Relaxed point defects in GeCdIn3N5 (P2221)

Each is one defect in a periodic cell, named by the atoms that it adds and removes. Nearby atoms may have rearranged, and its site needn't be the most stable one. Unless it was free, the lattice is the bulk crystal's, which may come from another functional.

Cd in place of one Ge atom (Cd17Ge15In48N80, charge -2), relaxed in r2SCAN:
160
Lattice="0 0 -10.0191 9.8333 0 -5.0096 0 -23.648 0" pbc="T T T"
Cd 7.409 -1.045 -13.789
N 6.169 -21.49 -12.854
N 8.384 -19.309 -12.664
N 6.099 -16.806 -12.502
N 8.589 -14.324 -12.538
N 6.14 -11.818 -12.524
N 8.591 -9.321 -12.515
N 6.115 -6.82 -12.537
N 8.428 -4.329 -12.413
N 8.799 -0.163 -12.363
N 6.169 -2.178 -12.194
Cd 7.359 -22.604 -11.262
Cd 4.918 -20.48 -11.272
Cd 9.803 -20.451 -11.26
In 2.461 -18.057 -11.262
In 7.374 -18.059 -11.282
In 4.918 -15.529 -11.271
In 2.452 -13.068 -11.265
In 7.381 -13.068 -11.277
In 4.917 -10.563 -11.269
In 2.457 -8.035 -11.268
In 7.378 -8.033 -11.274
In 4.918 -5.528 -11.272
In 9.83 -5.514 -11.288
Ge 7.367 -3.267 -11.256
Ge 4.917 -1.11 -11.272
Ge 9.78 -1.145 -11.207
N 3.667 -2.178 -10.349
N 8.569 -2.259 -10.249
N 1.037 -0.162 -10.181
N 6.31 -4.361 -10.132
N 1.409 -4.329 -10.132
N 3.736 -16.804 -10.04
N 8.643 -16.82 -10.037
N 1.245 -14.325 -10.005
N 6.168 -14.307 -10.008
N 3.694 -11.818 -10.017
N 8.609 -11.812 -10.021
N 1.241 -9.322 -10.027
N 6.16 -9.315 -10.028
N 3.719 -6.82 -10.007
N 8.646 -6.818 -10.016
N 5.781 -0.022 -10.009
N 1.452 -19.309 -9.882
N 6.331 -19.318 -9.915
N 3.666 -21.492 -9.689
N 8.576 -21.503 -9.686
Ge 4.899 -22.573 -8.767
Cd 0.001 -22.493 -8.767
Ge 7.369 -20.404 -8.764
In 0.001 -18.178 -8.768
In 4.976 -18.075 -8.789
In 2.457 -15.627 -8.763
In 7.399 -15.593 -8.772
In 0.001 -13.083 -8.767
In 4.917 -13.081 -8.763
In 2.457 -10.574 -8.766
In 7.372 -10.57 -8.766
In 0 -8.091 -8.766
In 4.91 -8.091 -8.766
In 2.459 -5.579 -8.765
In 7.366 -5.602 -8.769
Cd 4.913 -3.173 -8.776
Cd 0.002 -3.127 -8.767
Cd 7.371 -1.052 -8.775
Cd 2.427 -1.044 -8.754
Ge 2.532 -20.346 -8.701
N 6.156 -21.512 -7.848
N 8.411 -19.286 -7.66
N 1.441 -21.29 -7.612
N 3.62 -19.215 -7.639
N 1.188 -16.842 -7.511
N 6.144 -16.785 -7.504
N 3.671 -14.323 -7.524
N 8.605 -14.311 -7.515
N 1.222 -11.819 -7.513
N 6.141 -11.818 -7.511
N 3.671 -9.322 -7.505
N 8.587 -9.314 -7.507
N 1.195 -6.821 -7.53
N 6.1 -6.825 -7.521
N 4.029 -0.032 -7.514
N 8.952 -0.039 -7.537
N 8.407 -4.381 -7.378
N 3.519 -4.333 -7.4
N 1.244 -2.167 -7.153
N 6.169 -2.165 -7.2
Cd 7.373 -22.626 -6.288
Cd 4.918 -20.463 -6.262
In 2.469 -18.073 -6.268
In 7.365 -18.073 -6.258
In 0.004 -15.564 -6.275
In 4.918 -15.556 -6.261
In 2.459 -13.072 -6.264
In 7.376 -13.073 -6.26
In 0.004 -10.559 -6.261
In 4.916 -10.563 -6.26
In 9.831 -10.561 -6.264
In 2.46 -8.03 -6.264
In 7.373 -8.029 -6.26
In 4.917 -5.513 -6.262
Ge 2.461 -3.257 -6.257
Ge 7.375 -3.258 -6.268
Ge 4.917 -1.104 -6.262
Cd 2.463 -22.623 -6.236
In 9.83 -15.565 -6.249
N 8.591 -2.167 -5.371
N 3.666 -2.166 -5.324
N 1.43 -4.381 -5.146
N 6.317 -4.333 -5.125
N 3.692 -16.787 -5.021
N 8.646 -16.843 -5.014
N 1.23 -14.311 -5.01
N 6.164 -14.323 -4.997
N 3.693 -11.819 -5.009
N 8.612 -11.82 -5.01
N 1.246 -9.314 -5.016
N 6.164 -9.322 -5.018
N 3.735 -6.826 -5.005
N 8.639 -6.821 -4.994
N 0.884 -0.038 -4.987
N 5.806 -0.032 -5.01
N 8.392 -21.291 -4.912
N 1.425 -19.287 -4.865
N 6.213 -19.213 -4.887
N 3.679 -21.511 -4.676
Ge 0.001 -22.577 -3.757
Ge 4.937 -22.572 -3.758
Ge 2.466 -20.404 -3.759
Ge 7.301 -20.343 -3.824
In 0.002 -18.123 -3.758
In 2.437 -15.594 -3.753
In 7.378 -15.628 -3.759
In 0 -13.072 -3.759
In 4.918 -13.082 -3.758
In 2.461 -10.57 -3.756
In 7.377 -10.574 -3.757
In 0 -8.084 -3.756
In 4.923 -8.091 -3.757
In 2.469 -5.604 -3.756
In 7.377 -5.578 -3.758
Cd 0.002 -3.286 -3.757
Cd 2.465 -1.052 -3.75
In 4.858 -18.075 -3.734
Cd 4.923 -3.174 -3.749
N 1.259 -21.503 -2.838
N 3.503 -19.318 -2.608
N 1.191 -16.82 -2.488
N 3.665 -14.308 -2.514
N 1.224 -11.814 -2.504
N 3.676 -9.316 -2.496
N 1.19 -6.819 -2.507
N 4.055 -0.021 -2.516
N 3.526 -4.363 -2.393
N 1.268 -2.259 -2.275
Cd 2.477 -22.605 -1.264
Cd 0.03 -20.454 -1.264
Ge 2.47 -3.268 -1.269
Ge 0.056 -1.146 -1.317
In 0.004 -5.515 -1.236

Cd in place of one Ge atom (Cd17Ge15In48N80, charge -1, atomic moments summing to 0.8 μB), loosely relaxed in r2SCAN:
160
Lattice="0 0 -10.0191 9.8333 0 -5.0096 0 -23.648 0" pbc="T T T"
Cd 9.831 -22.488 -13.779
N 6.179 -21.496 -12.852
N 8.397 -19.318 -12.663
N 6.103 -16.814 -12.503
N 8.59 -14.326 -12.536
N 6.14 -11.819 -12.525
N 8.592 -9.319 -12.515
N 6.116 -6.817 -12.537
N 8.428 -4.324 -12.413
N 8.804 -0.177 -12.368
N 6.175 -2.16 -12.192
Cd 7.36 -22.594 -11.255
Cd 4.917 -20.473 -11.271
Cd 9.811 -20.44 -11.253
In 2.457 -18.059 -11.259
In 7.378 -18.06 -11.282
In 4.918 -15.535 -11.27
In 2.454 -13.068 -11.267
In 7.38 -13.069 -11.275
In 4.917 -10.564 -11.27
In 2.458 -8.038 -11.27
In 7.378 -8.036 -11.272
In 4.918 -5.534 -11.272
Ge 7.369 -3.27 -11.257
Ge 4.917 -1.094 -11.272
Ge 9.802 -1.157 -11.198
N 3.662 -2.161 -10.352
N 8.568 -2.244 -10.258
N 1.028 -0.176 -10.175
N 6.308 -4.35 -10.132
N 1.41 -4.325 -10.133
N 3.732 -16.813 -10.038
N 8.643 -16.828 -10.036
N 1.245 -14.326 -10.007
N 6.167 -14.313 -10.009
N 3.694 -11.819 -10.017
N 8.608 -11.815 -10.019
N 1.242 -9.319 -10.027
N 6.16 -9.314 -10.027
N 3.721 -6.817 -10.008
N 8.645 -6.812 -10.015
N 5.786 -0.013 -10.01
N 1.437 -19.321 -9.882
N 6.33 -19.321 -9.916
N 3.657 -21.498 -9.692
N 8.577 -21.503 -9.689
Ge 4.899 -22.567 -8.768
Ge 7.368 -20.402 -8.767
In 0.001 -18.158 -8.768
In 4.967 -18.08 -8.788
In 2.458 -15.62 -8.764
In 7.394 -15.595 -8.773
In 0.001 -13.081 -8.767
In 4.917 -13.081 -8.763
In 2.457 -10.575 -8.765
In 7.374 -10.57 -8.766
In 0 -8.092 -8.766
In 4.913 -8.092 -8.766
In 2.46 -5.583 -8.766
In 7.368 -5.602 -8.769
Cd 4.914 -3.177 -8.775
Cd 0.002 -3.143 -8.768
Cd 7.367 -1.055 -8.773
Ge 2.521 -20.352 -8.709
Cd 2.444 -1.057 -8.749
N 6.153 -21.508 -7.849
N 8.411 -19.294 -7.655
N 1.436 -21.326 -7.613
N 3.602 -19.231 -7.638
N 1.19 -16.841 -7.51
N 6.136 -16.795 -7.506
N 3.671 -14.324 -7.523
N 8.602 -14.317 -7.517
N 1.222 -11.82 -7.513
N 6.141 -11.819 -7.512
N 3.672 -9.319 -7.505
N 8.589 -9.312 -7.507
N 1.196 -6.816 -7.529
N 6.101 -6.818 -7.521
N 4.031 -0.026 -7.516
N 8.95 -0.032 -7.536
N 8.41 -4.367 -7.383
N 3.519 -4.327 -7.402
N 1.251 -2.162 -7.163
N 6.17 -2.158 -7.201
Cd 7.355 -22.63 -6.304
Cd 4.917 -20.454 -6.262
In 2.469 -18.063 -6.265
In 7.365 -18.064 -6.26
In 0.003 -15.561 -6.272
In 4.917 -15.554 -6.261
In 9.831 -15.561 -6.252
In 2.458 -13.071 -6.262
In 7.376 -13.072 -6.26
In 0.002 -10.562 -6.259
In 4.917 -10.563 -6.26
In 9.832 -10.561 -6.264
In 2.461 -8.032 -6.263
In 7.375 -8.03 -6.26
In -0.001 -5.519 -6.277
In 4.918 -5.515 -6.262
Ge 2.465 -3.257 -6.258
Ge 7.371 -3.258 -6.269
Ge 4.917 -1.104 -6.263
Cd 2.481 -22.629 -6.22
N 8.585 -2.163 -5.364
N 3.666 -2.158 -5.324
N 1.427 -4.367 -5.143
N 6.318 -4.327 -5.123
N 3.698 -16.796 -5.019
N 8.644 -16.841 -5.015
N 1.232 -14.318 -5.007
N 6.162 -14.324 -4.998
N 3.693 -11.82 -5.009
N 8.612 -11.82 -5.01
N 1.245 -9.313 -5.016
N 6.164 -9.318 -5.018
N 3.734 -6.819 -5.004
N 8.642 -6.815 -4.995
N 0.885 -0.031 -4.989
N 5.803 -0.026 -5.009
N 8.393 -21.323 -4.909
N 1.424 -19.294 -4.869
N 6.228 -19.227 -4.887
N 3.681 -21.507 -4.674
Ge 0 -22.572 -3.757
Ge 4.936 -22.566 -3.757
Ge 2.466 -20.402 -3.756
Ge 7.31 -20.346 -3.816
In 0.001 -18.119 -3.757
In 2.441 -15.595 -3.75
In 7.376 -15.62 -3.758
In 0 -13.073 -3.759
In 4.917 -13.081 -3.757
In 2.46 -10.571 -3.757
In 7.377 -10.574 -3.757
In 0.001 -8.085 -3.757
In 4.922 -8.092 -3.758
In 2.469 -5.603 -3.756
In 7.376 -5.583 -3.759
Cd 0.003 -3.282 -3.757
Cd 4.922 -3.178 -3.75
Cd 2.468 -1.054 -3.752
Cd 7.39 -1.06 -3.779
In 4.865 -18.078 -3.734
N 1.257 -21.504 -2.835
N 3.504 -19.321 -2.606
N 1.192 -16.827 -2.486
N 3.667 -14.315 -2.512
N 1.224 -11.816 -2.504
N 3.676 -9.316 -2.497
N 1.193 -6.814 -2.509
N 4.05 -0.012 -2.515
N 3.529 -4.351 -2.393
N 1.269 -2.244 -2.268
Cd 2.473 -22.597 -1.269
Cd 0.021 -20.443 -1.271
Ge 2.468 -3.269 -1.269
Ge 0.035 -1.157 -1.326
In 0.005 -5.52 -1.24

Cd in place of one In atom (Cd17Ge16In47N80, charge -1), relaxed in r2SCAN:
160
Lattice="0 0 -10.0191 9.8333 0 -5.0096 0 -23.648 0" pbc="T T T"
In 7.396 -15.618 -13.785
N 6.173 -21.531 -12.845
N 8.417 -19.356 -12.644
N 6.132 -16.851 -12.536
N 8.596 -14.331 -12.529
N 6.142 -11.817 -12.525
N 8.59 -9.302 -12.517
N 6.109 -6.792 -12.536
N 8.95 -0.006 -12.525
N 8.43 -4.308 -12.41
N 6.177 -2.132 -12.207
Cd 2.462 -22.606 -11.27
Cd 7.376 -22.603 -11.273
Cd 4.918 -20.467 -11.272
In 7.377 -18.072 -11.275
In 4.921 -15.578 -11.28
In 7.377 -13.08 -11.275
In 4.917 -10.565 -11.273
In 7.377 -8.026 -11.273
In 4.917 -5.507 -11.273
Ge 7.376 -3.235 -11.273
Ge 4.918 -1.085 -11.273
N 3.658 -2.131 -10.338
N 8.575 -2.132 -10.34
N 3.79 -16.914 -10.094
N 1.198 -14.283 -10.066
N 1.406 -4.308 -10.137
N 6.322 -4.308 -10.137
N 8.624 -16.851 -10.014
N 6.159 -14.332 -10.02
N 3.698 -11.817 -10.026
N 8.611 -11.817 -10.024
N 1.244 -9.307 -10.027
N 6.162 -9.302 -10.031
N 3.726 -6.795 -10.011
N 8.643 -6.792 -10.01
N 0.885 -0.007 -10.02
N 5.803 -0.006 -10.021
N 6.336 -19.357 -9.905
N 1.407 -19.349 -9.908
N 3.66 -21.526 -9.702
N 8.58 -21.531 -9.702
Ge 0.001 -22.567 -8.768
Ge 4.919 -22.567 -8.769
Ge 2.46 -20.413 -8.77
Ge 7.381 -20.422 -8.769
In 0.004 -18.14 -8.761
In 4.917 -18.14 -8.778
Cd 2.46 -15.637 -8.77
In 7.36 -15.619 -8.765
In 0.006 -13.091 -8.779
In 4.915 -13.091 -8.762
In 9.831 -13.089 -8.768
In 2.46 -10.583 -8.769
In 7.379 -10.57 -8.772
In 0.001 -8.084 -8.769
In 4.917 -8.085 -8.769
In 2.459 -5.577 -8.769
In 7.375 -5.576 -8.768
Cd 0.001 -3.167 -8.769
Cd 4.918 -3.167 -8.768
Cd 2.46 -1.033 -8.768
Cd 7.376 -1.035 -8.769
N 1.259 -21.525 -7.837
N 6.179 -21.529 -7.834
N 8.431 -19.351 -7.633
N 3.513 -19.35 -7.631
N 6.107 -16.859 -7.5
N 3.723 -14.283 -7.473
N 8.579 -14.335 -7.533
N 1.221 -11.817 -7.513
N 6.152 -11.808 -7.519
N 3.675 -9.308 -7.51
N 8.594 -9.301 -7.51
N 1.193 -6.795 -7.526
N 6.109 -6.795 -7.526
N 4.034 -0.006 -7.517
N 8.95 -0.009 -7.516
N 1.132 -16.914 -7.445
N 3.512 -4.308 -7.4
N 8.43 -4.308 -7.4
N 1.261 -2.131 -7.199
N 6.178 -2.131 -7.198
Cd 2.457 -22.606 -6.268
Cd 7.376 -22.608 -6.264
Cd 0.001 -20.467 -6.266
Cd 4.916 -20.474 -6.265
In 2.453 -18.071 -6.264
In 7.377 -18.075 -6.265
In 0 -15.577 -6.26
In 4.915 -15.56 -6.265
In 2.466 -13.079 -6.262
In 7.377 -13.075 -6.265
In 0.002 -10.565 -6.265
In 4.919 -10.568 -6.264
In 2.461 -8.031 -6.267
In 7.376 -8.03 -6.264
In 0.001 -5.507 -6.265
In 4.917 -5.507 -6.264
Ge 2.459 -3.234 -6.264
Ge 7.376 -3.235 -6.264
Ge 0.001 -1.085 -6.264
Ge 4.917 -1.085 -6.264
N 3.658 -2.132 -5.329
N 8.574 -2.132 -5.329
N 1.406 -4.308 -5.128
N 6.323 -4.308 -5.128
N 3.729 -16.855 -5.018
N 8.647 -16.86 -5.03
N 1.24 -14.334 -5
N 6.175 -14.334 -4.997
N 3.698 -11.809 -5
N 8.6 -11.807 -5.01
N 1.243 -9.3 -5.021
N 6.158 -9.3 -5.019
N 3.724 -6.794 -5.003
N 8.642 -6.795 -5.001
N 0.887 -0.009 -5.011
N 5.803 -0.009 -5.011
N 1.408 -19.355 -4.888
N 6.323 -19.35 -4.897
N 3.658 -21.535 -4.697
N 8.574 -21.53 -4.694
Ge 0.003 -22.571 -3.758
Ge 4.916 -22.571 -3.76
Ge 2.46 -20.425 -3.76
Ge 7.372 -20.422 -3.76
In 0 -18.139 -3.762
In 4.92 -18.138 -3.757
In 2.461 -15.62 -3.76
In 4.923 -13.089 -3.761
In 2.46 -10.567 -3.76
In 7.373 -10.569 -3.757
In 0.002 -8.081 -3.759
In 4.916 -8.08 -3.759
In 2.46 -5.576 -3.759
In 7.376 -5.576 -3.759
Cd 0.001 -3.167 -3.759
Cd 4.918 -3.167 -3.759
Cd 2.459 -1.035 -3.759
Cd 7.377 -1.035 -3.758
N 1.262 -21.534 -2.823
N 3.513 -19.355 -2.633
N 1.192 -16.854 -2.503
N 3.681 -14.334 -2.52
N 1.222 -11.808 -2.519
N 3.676 -9.3 -2.497
N 1.194 -6.793 -2.515
N 4.032 -0.009 -2.506
N 3.513 -4.308 -2.39
N 1.261 -2.132 -2.188
Cd 0.004 -20.474 -1.254
In 2.468 -18.071 -1.256
In 0.007 -15.56 -1.255
In 2.454 -13.079 -1.258
In 0 -10.568 -1.255
In 2.458 -8.03 -1.252
In 0.001 -5.508 -1.253
Ge 2.46 -3.234 -1.254
Ge 0.001 -1.085 -1.253

Ge in place of one N atom (Cd16Ge17In48N79, charge +1), loosely relaxed in r2SCAN:
160
Lattice="0 0 -10.0191 9.8333 0 -5.0096 0 -23.648 0" pbc="T T T"
Ge 9.73 -22.672 -13.806
In 7.414 -15.583 -13.784
In 7.393 -10.545 -13.78
Cd 9.806 -3.188 -13.784
Ge 7.399 -20.435 -13.738
N 6.154 -21.527 -12.832
N 8.502 -19.373 -12.651
N 6.166 -16.819 -12.509
N 8.642 -14.331 -12.527
N 6.172 -11.8 -12.522
N 8.601 -9.294 -12.514
N 6.105 -6.794 -12.533
N 8.864 -0.073 -12.531
N 8.416 -4.324 -12.413
N 6.153 -2.168 -12.202
Cd 7.35 -22.639 -11.269
In 2.477 -18.061 -11.271
In 7.491 -18.033 -11.337
In 4.974 -15.478 -11.324
In 7.419 -13.038 -11.283
In 4.935 -10.549 -11.268
In 7.377 -8.018 -11.276
In 4.903 -5.513 -11.279
In 9.826 -5.517 -11.28
Ge 7.36 -3.266 -11.275
Ge 4.902 -1.134 -11.264
Ge 9.792 -1.119 -11.279
Cd 4.897 -20.48 -11.249
In 2.475 -13.027 -11.238
N 8.553 -2.164 -10.334
N 3.626 -2.145 -10.332
N 3.757 -16.765 -10.114
N 1.382 -4.311 -10.14
N 6.303 -4.322 -10.135
N 1.348 -19.381 -9.996
N 6.411 -19.315 -10.029
N 8.699 -16.819 -10.033
N 1.281 -14.325 -9.982
N 6.206 -14.295 -10.018
N 3.722 -11.799 -9.995
N 8.637 -11.797 -10.02
N 1.254 -9.297 -10.024
N 6.171 -9.298 -10.025
N 3.718 -6.793 -10.012
N 8.641 -6.796 -10.01
N 0.818 -0.072 -10.036
N 5.786 -0.029 -10.019
N 3.58 -21.662 -9.833
N 8.521 -21.537 -9.684
In 5.194 -17.886 -8.961
Ge 2.293 -20.619 -8.944
Ge 4.837 -22.614 -8.814
Ge 9.788 -22.593 -8.777
Ge 7.345 -20.376 -8.804
In 0.043 -18.157 -8.779
In 2.518 -15.606 -8.764
In 7.491 -15.498 -8.783
In 0.031 -13.055 -8.763
In 4.95 -13.064 -8.76
In 7.389 -10.553 -8.77
In 2.472 -10.547 -8.762
In 0.001 -8.072 -8.773
In 4.917 -8.074 -8.777
In 2.443 -5.58 -8.777
In 7.362 -5.59 -8.775
Cd 4.89 -3.201 -8.771
Cd 9.814 -3.211 -8.776
Cd 2.412 -1.073 -8.771
Cd 7.342 -1.101 -8.786
In 9.786 -18.111 -8.689
N 1.151 -21.637 -7.885
N 6.032 -21.429 -7.878
Ge 3.697 -19.352 -7.621
N 8.356 -19.332 -7.62
N 1.291 -16.911 -7.487
N 6.251 -16.705 -7.506
N 3.708 -14.326 -7.513
N 8.676 -14.268 -7.499
N 1.247 -11.804 -7.508
N 6.166 -11.807 -7.509
N 3.683 -9.294 -7.504
N 8.597 -9.299 -7.505
N 1.19 -6.799 -7.526
N 6.101 -6.799 -7.525
N 3.989 -0.01 -7.521
N 8.901 -0.033 -7.532
N 3.491 -4.318 -7.403
N 8.403 -4.322 -7.403
N 1.231 -2.146 -7.197
N 6.142 -2.141 -7.201
Cd 7.351 -22.657 -6.318
Cd 2.421 -22.616 -6.277
Cd 9.746 -20.525 -6.299
In 0.063 -15.541 -6.269
In 2.491 -13.047 -6.268
In 7.409 -13.039 -6.258
In 0.019 -10.535 -6.267
In 4.934 -10.539 -6.271
In 2.461 -8.018 -6.265
In 7.375 -8.02 -6.268
In 4.898 -5.52 -6.272
In 9.819 -5.513 -6.269
Ge 2.436 -3.251 -6.27
Ge 7.335 -3.264 -6.274
Ge 4.881 -1.099 -6.277
Ge 9.779 -1.142 -6.282
Cd 0.018 -20.518 -6.248
In 7.369 -18.029 -6.235
In 4.955 -15.532 -6.248
Cd 5.127 -20.699 -5.971
In 2.4 -17.949 -5.932
N 8.526 -2.164 -5.337
N 3.632 -2.138 -5.339
N 1.395 -4.321 -5.13
N 6.292 -4.323 -5.128
N 5.769 -23.632 -5.042
N 8.682 -16.843 -4.997
N 1.274 -14.307 -5.002
N 6.198 -14.302 -4.994
N 3.713 -11.796 -5.017
N 8.638 -11.801 -4.998
N 1.255 -9.297 -5.014
N 6.169 -9.297 -5.017
N 3.72 -6.797 -4.997
N 8.635 -6.795 -5.003
N 0.837 -0.004 -5.035
N 3.777 -16.731 -4.889
N 1.322 -19.366 -4.793
N 6.373 -19.301 -4.819
N 8.513 -21.569 -4.714
N 3.602 -21.586 -4.631
In 0.049 -13.022 -3.76
In 4.949 -13.034 -3.77
In 2.482 -10.546 -3.759
In 0.002 -8.076 -3.76
In 4.92 -8.074 -3.76
In 2.449 -5.585 -3.761
In 7.363 -5.583 -3.765
Cd 4.883 -3.194 -3.766
Cd 2.41 -1.074 -3.796
Cd 7.306 -1.1 -3.782
Ge 4.901 -22.622 -3.711
Ge 2.428 -20.44 -3.705
In 4.94 -18.113 -3.701
In 2.462 -15.519 -3.677
N 1.212 -21.559 -2.816
N 3.507 -19.341 -2.622
N 1.202 -16.825 -2.477
N 3.703 -14.244 -2.496
N 1.259 -11.788 -2.491
N 3.691 -9.3 -2.49
N 1.187 -6.796 -2.513
N 4.021 -0.088 -2.521
N 3.492 -4.313 -2.39
N 1.233 -2.145 -2.204
Cd 2.38 -22.767 -1.337
In 0.013 -10.537 -1.252
In 2.461 -8.021 -1.258
Ge 2.434 -3.248 -1.259
In 0.027 -15.533 -1.222

Ge in place of one N atom (Cd16Ge17In48N79, charge +3), loosely relaxed in r2SCAN:
160
Lattice="0 0 -10.0191 9.8333 0 -5.0096 0 -23.648 0" pbc="T T T"
Ge 9.686 -22.705 -13.776
In 9.83 -18.071 -13.811
In 9.832 -8.078 -13.779
Cd 9.795 -3.214 -13.754
Ge 7.415 -20.416 -13.741
N 6.172 -21.526 -12.843
N 8.513 -19.35 -12.671
N 6.148 -16.803 -12.551
N 8.644 -14.328 -12.558
N 6.16 -11.81 -12.54
N 8.592 -9.298 -12.519
N 6.096 -6.794 -12.523
N 8.836 -0.102 -12.508
N 8.397 -4.315 -12.388
N 6.123 -2.156 -12.162
In 7.507 -17.974 -11.389
In 4.96 -15.46 -11.353
Cd 7.335 -22.66 -11.261
Cd 4.966 -20.407 -11.334
In 2.486 -18.057 -11.271
In 7.422 -13.031 -11.308
In 4.935 -10.543 -11.282
In 2.457 -8.027 -11.269
In 7.374 -8.024 -11.273
In 4.896 -5.529 -11.26
In 9.817 -5.527 -11.263
Cd 9.751 -20.514 -11.206
Ge 2.422 -3.262 -11.248
Ge 7.34 -3.274 -11.244
Ge 4.872 -1.15 -11.219
Ge 9.773 -1.134 -11.24
N 8.526 -2.159 -10.301
N 3.609 -2.149 -10.289
N 6.473 -19.287 -10.072
N 3.755 -16.778 -10.111
N 8.719 -16.805 -10.068
N 1.369 -4.311 -10.112
N 6.289 -4.325 -10.108
N 1.282 -14.321 -10.026
N 6.201 -14.307 -10.047
N 3.714 -11.813 -10.033
N 8.638 -11.805 -10.038
N 1.245 -9.302 -10.026
N 6.165 -9.302 -10.028
N 3.707 -6.795 -9.996
N 8.629 -6.797 -9.999
N 0.85 -0.024 -10.012
N 5.762 -0.005 -9.993
N 1.359 -19.351 -9.917
N 8.488 -21.575 -9.644
N 3.691 -21.325 -9.564
In 5.246 -17.778 -9.004
Ge 7.397 -20.324 -8.826
In 2.512 -15.564 -8.796
In 7.515 -15.47 -8.817
In 0.035 -13.044 -8.795
In 4.951 -13.048 -8.792
In 2.475 -10.553 -8.783
In 7.394 -10.552 -8.784
In 4.917 -8.078 -8.771
In 2.439 -5.59 -8.755
In 7.361 -5.6 -8.754
Ge 4.853 -22.676 -8.745
Ge 9.785 -22.596 -8.736
Ge 2.075 -20.565 -8.747
Cd 4.889 -3.233 -8.737
Cd 9.811 -3.229 -8.747
Cd 2.39 -1.124 -8.736
Cd 7.35 -1.118 -8.748
Ge 4.361 -19.965 -8.201
N 5.921 -21.278 -7.89
N 1.069 -21.696 -7.769
N 8.411 -19.298 -7.651
N 1.287 -16.891 -7.546
N 6.26 -16.693 -7.524
N 3.707 -14.314 -7.545
N 8.683 -14.26 -7.529
N 1.243 -11.807 -7.528
N 6.161 -11.809 -7.531
N 3.676 -9.301 -7.514
N 8.593 -9.303 -7.509
N 1.179 -6.798 -7.515
N 6.095 -6.8 -7.511
N 3.97 -0.01 -7.477
N 8.892 -0.006 -7.48
N 3.481 -4.312 -7.371
N 8.398 -4.313 -7.38
N 1.218 -2.141 -7.156
N 6.141 -2.126 -7.171
Cd 9.733 -20.5 -6.276
In 7.395 -18.002 -6.272
In 0.08 -15.519 -6.309
In 4.951 -15.505 -6.29
In 2.494 -13.029 -6.291
In 7.408 -13.027 -6.284
In 0.019 -10.533 -6.282
In 4.936 -10.534 -6.284
In 2.46 -8.025 -6.267
In 7.375 -8.027 -6.264
In 4.899 -5.529 -6.251
In 9.814 -5.526 -6.252
Ge 9.795 -1.133 -6.25
Cd 2.397 -22.68 -6.207
Cd 7.351 -22.71 -6.232
In 2.427 -18.066 -6.205
Ge 2.423 -3.261 -6.236
Ge 7.343 -3.26 -6.247
Ge 4.869 -1.127 -6.236
Cd 5.106 -20.707 -5.79
N 3.614 -2.133 -5.297
N 8.533 -2.137 -5.311
N 3.766 -16.866 -5.076
N 1.379 -4.321 -5.102
N 6.292 -4.308 -5.105
N 5.74 -23.632 -5.004
N 8.671 -16.804 -5.045
N 1.293 -14.32 -5.032
N 6.179 -14.298 -5.029
N 3.707 -11.791 -5.033
N 8.63 -11.804 -5.018
N 1.247 -9.297 -5.02
N 6.163 -9.301 -5.02
N 3.712 -6.799 -4.988
N 8.626 -6.796 -4.99
N 0.814 -0.021 -4.981
N 1.393 -19.385 -4.9
N 6.4 -19.276 -4.838
N 8.528 -21.558 -4.701
N 3.573 -21.621 -4.589
In 0.015 -18.091 -3.76
In 2.48 -15.586 -3.78
In 7.405 -15.542 -3.799
In 0.069 -13.016 -3.792
In 4.936 -13.024 -3.796
In 2.483 -10.534 -3.771
In 7.391 -10.547 -3.771
In -0.001 -8.08 -3.759
In 4.92 -8.078 -3.759
Ge 4.888 -22.635 -3.661
Ge 2.421 -20.427 -3.713
In 4.931 -18.082 -3.74
In 2.441 -5.601 -3.744
In 7.358 -5.593 -3.749
Cd 4.872 -3.235 -3.736
Cd 7.282 -1.155 -3.749
Cd 2.415 -1.09 -3.74
N 1.2 -21.512 -2.794
N 3.507 -19.334 -2.635
N 3.687 -14.3 -2.569
N 1.23 -16.849 -2.504
N 1.26 -11.789 -2.514
N 3.684 -9.296 -2.493
N 1.177 -6.8 -2.5
N 3.476 -4.316 -2.364
N 3.99 -0.018 -2.414
N 1.231 -2.135 -2.17
Cd 2.375 -22.674 -1.275
In 0.047 -15.517 -1.275
In 2.483 -13.035 -1.274
In 0.015 -10.538 -1.265
